Relaxed crystal structures

MgZn4S5 (P3m1), relaxed in r2SCAN:
{"group": "P3m1", "cell": {"a": 3.809, "c": 15.584}, "sites": [["Mg", "1a", 0, 0, 0], ["S", "1b", "1/3", "2/3", 0.1316], ["Zn", "1c", "2/3", "1/3", 0.1898], ["S", "1c", "2/3", "1/3", 0.3375], ["Zn", "1a", 0, 0, 0.3889], ["S", "1a", 0, 0, 0.5372], ["Zn", "1b", "1/3", "2/3", 0.5888], ["S", "1b", "1/3", "2/3", 0.7371], ["Zn", "1c", "2/3", "1/3", 0.7886], ["S", "1c", "2/3", "1/3", 0.9368]]}

MgZn4S5 (Imm2), relaxed in r2SCAN:
{"group": "Imm2", "cell": {"a": 3.772, "b": 57.057, "c": 5.401}, "sites": [["Mg", "2a", 0, 0, 0.5], ["Mg", "4d", 0, 0.4694, 0.4864], ["S", "2a", 0, 0, 0.0148], ["S", "4d", 0, 0.4698, 0.024], ["S", "4d", 0, 0.0647, 0.0767], ["S", "4d", 0, 0.3999, 0.091], ["S", "4d", 0, 0.1327, 0.0866], ["S", "4d", 0, 0.3335, 0.0873], ["S", "4d", 0, 0.1998, 0.0869], ["S", "4d", 0, 0.2667, 0.0871], ["Zn", "4d", 0, 0.433, 0.8569], ["Zn", "4d", 0, 0.0987, 0.8443], ["Zn", "4d", 0, 0.3667, 0.8376], ["Zn", "4d", 0, 0.1662, 0.8394], ["Zn", "4d", 0, 0.3001, 0.8391], ["Zn", "4d", 0, 0.2332, 0.8392]]}

MgZn4S5 (Pmn21), relaxed in r2SCAN:
{"group": "Pmn2_1", "cell": {"a": 3.765, "b": 18.999, "c": 5.452}, "sites": [["Mg", "2a", 0, 0.0398, 0.482], ["S", "2a", 0, 0.0446, 0.0266], ["S", "2a", 0, 0.8542, 0.0725], ["S", "2a", 0, 0.2519, 0.0861], ["S", "2a", 0, 0.6509, 0.0819], ["S", "2a", 0, 0.4506, 0.0825], ["Zn", "2a", 0, 0.1541, 0.8446], ["Zn", "2a", 0, 0.7527, 0.8384], ["Zn", "2a", 0, 0.3511, 0.8327], ["Zn", "2a", 0, 0.5508, 0.8342]]}

MgZn4S5 (P21), relaxed in r2SCAN:
{"group": "P2_1", "cell": {"a": 3.776, "b": 5.447, "c": 19.027, "beta": 91.52}, "sites": [["Mg", "2a", 0.7797, 0.482, 0.0387], ["S", "2a", 0.7307, 0.0273, 0.0448], ["S", "2a", 0.7912, 0.0757, 0.853], ["S", "2a", 0.7161, 0.0873, 0.2521], ["S", "2a", 0.7701, 0.0833, 0.6505], ["S", "2a", 0.7434, 0.0838, 0.4505], ["Zn", "2a", 0.709, 0.8445, 0.1543], ["Zn", "2a", 0.7849, 0.8387, 0.7521], ["Zn", "2a", 0.7302, 0.8336, 0.3511], ["Zn", "2a", 0.7567, 0.8349, 0.5506]]}

MgZn4Se5 (Imm2), relaxed in r2SCAN:
{"group": "Imm2", "cell": {"a": 3.966, "b": 59.904, "c": 5.682}, "sites": [["Mg", "2a", 0, 0, 0.5], ["Mg", "4d", 0, 0.4694, 0.4883], ["Se", "2a", 0, 0, 0.018], ["Se", "4d", 0, 0.4698, 0.0268], ["Se", "4d", 0, 0.0646, 0.0719], ["Se", "4d", 0, 0.4, 0.0853], ["Se", "4d", 0, 0.1326, 0.0807], ["Se", "4d", 0, 0.3336, 0.0815], ["Se", "4d", 0, 0.1997, 0.0812], ["Se", "4d", 0, 0.2667, 0.0813], ["Zn", "4d", 0, 0.4333, 0.8504], ["Zn", "4d", 0, 0.0985, 0.8377], ["Zn", "4d", 0, 0.3669, 0.8315], ["Zn", "4d", 0, 0.1661, 0.8334], ["Zn", "4d", 0, 0.3001, 0.8331], ["Zn", "4d", 0, 0.2332, 0.8333]]}

MgZn4Se5 (Imm2), relaxed in HSEsol:
{"group": "Imm2", "cell": {"a": 3.947, "b": 59.586, "c": 5.636}, "sites": [["Mg", "2a", 0, 0, 0.5], ["Mg", "4d", 0, 0.4695, 0.4893], ["Se", "2a", 0, 0, 0.0172], ["Se", "4d", 0, 0.47, 0.0259], ["Se", "4d", 0, 0.0644, 0.0727], ["Se", "4d", 0, 0.4, 0.087], ["Se", "4d", 0, 0.1325, 0.0822], ["Se", "4d", 0, 0.3336, 0.0832], ["Se", "4d", 0, 0.1997, 0.0828], ["Se", "4d", 0, 0.2667, 0.083], ["Zn", "4d", 0, 0.4332, 0.8514], ["Zn", "4d", 0, 0.0984, 0.8395], ["Zn", "4d", 0, 0.3669, 0.8331], ["Zn", "4d", 0, 0.1661, 0.8352], ["Zn", "4d", 0, 0.3001, 0.8349], ["Zn", "4d", 0, 0.2332, 0.8351]]}

MgZn4Se5 (Pmn21), relaxed in r2SCAN:
{"group": "Pmn2_1", "cell": {"a": 3.961, "b": 19.951, "c": 5.726}, "sites": [["Mg", "2a", 0, 0.0393, 0.482], ["Se", "2a", 0, 0.0449, 0.0263], ["Se", "2a", 0, 0.8547, 0.064], ["Se", "2a", 0, 0.2516, 0.0773], ["Se", "2a", 0, 0.6511, 0.0732], ["Se", "2a", 0, 0.4505, 0.0739], ["Zn", "2a", 0, 0.1535, 0.8341], ["Zn", "2a", 0, 0.753, 0.8291], ["Zn", "2a", 0, 0.3509, 0.8238], ["Zn", "2a", 0, 0.5508, 0.8254]]}

MgZn4Se5 (Pmn21), relaxed in r2SCAN:
{"group": "Pmn2_1", "cell": {"a": 3.976, "b": 39.959, "c": 5.653}, "sites": [["Mg", "2a", 0, 0.0261, 0.5], ["Mg", "2a", 0, 0.9316, 0.4894], ["Se", "2a", 0, 0.0233, 0.0108], ["Se", "2a", 0, 0.9302, 0.0216], ["Se", "2a", 0, 0.1207, 0.0643], ["Se", "2a", 0, 0.8258, 0.079], ["Se", "2a", 0, 0.2231, 0.0743], ["Se", "2a", 0, 0.7261, 0.0753], ["Se", "2a", 0, 0.3239, 0.0749], ["Se", "2a", 0, 0.6256, 0.0751], ["Se", "2a", 0, 0.4245, 0.075], ["Se", "2a", 0, 0.5251, 0.0751], ["Zn", "2a", 0, 0.8753, 0.8391], ["Zn", "2a", 0, 0.1719, 0.8313], ["Zn", "2a", 0, 0.776, 0.8251], ["Zn", "2a", 0, 0.2735, 0.8271], ["Zn", "2a", 0, 0.6759, 0.8267], ["Zn", "2a", 0, 0.3742, 0.827], ["Zn", "2a", 0, 0.5754, 0.8269], ["Zn", "2a", 0, 0.4748, 0.8269]]}

MgZn4S5 (Pmn21), relaxed in r2SCAN:
{"group": "Pmn2_1", "cell": {"a": 3.78, "b": 38.04, "c": 5.378}, "sites": [["Mg", "2a", 0, 0.0258, 0.5], ["Mg", "2a", 0, 0.9314, 0.4864], ["S", "2a", 0, 0.0234, 0.0086], ["S", "2a", 0, 0.9303, 0.0191], ["S", "2a", 0, 0.121, 0.0703], ["S", "2a", 0, 0.8256, 0.0853], ["S", "2a", 0, 0.2233, 0.0807], ["S", "2a", 0, 0.7259, 0.0815], ["S", "2a", 0, 0.324, 0.0811], ["S", "2a", 0, 0.6256, 0.0813], ["S", "2a", 0, 0.4246, 0.0812], ["S", "2a", 0, 0.5251, 0.0813], ["Zn", "2a", 0, 0.875, 0.8473], ["Zn", "2a", 0, 0.1721, 0.8384], ["Zn", "2a", 0, 0.7758, 0.8317], ["Zn", "2a", 0, 0.2736, 0.8336], ["Zn", "2a", 0, 0.6757, 0.8332], ["Zn", "2a", 0, 0.3743, 0.8334], ["Zn", "2a", 0, 0.5753, 0.8333], ["Zn", "2a", 0, 0.4748, 0.8333]]}

MgZn4S5 (I-4m2), relaxed in r2SCAN:
{"group": "I-4m2", "cell": {"a": 3.844, "c": 27.282}, "sites": [["Mg", "2a", 0, 0, 0], ["Zn", "4e", 0, 0, 0.2011], ["Zn", "4e", 0, 0, 0.3966], ["S", "2c", 0, 0.5, 0.25], ["S", "4f", 0, 0.5, 0.0543], ["S", "4f", 0, 0.5, 0.6523]]}
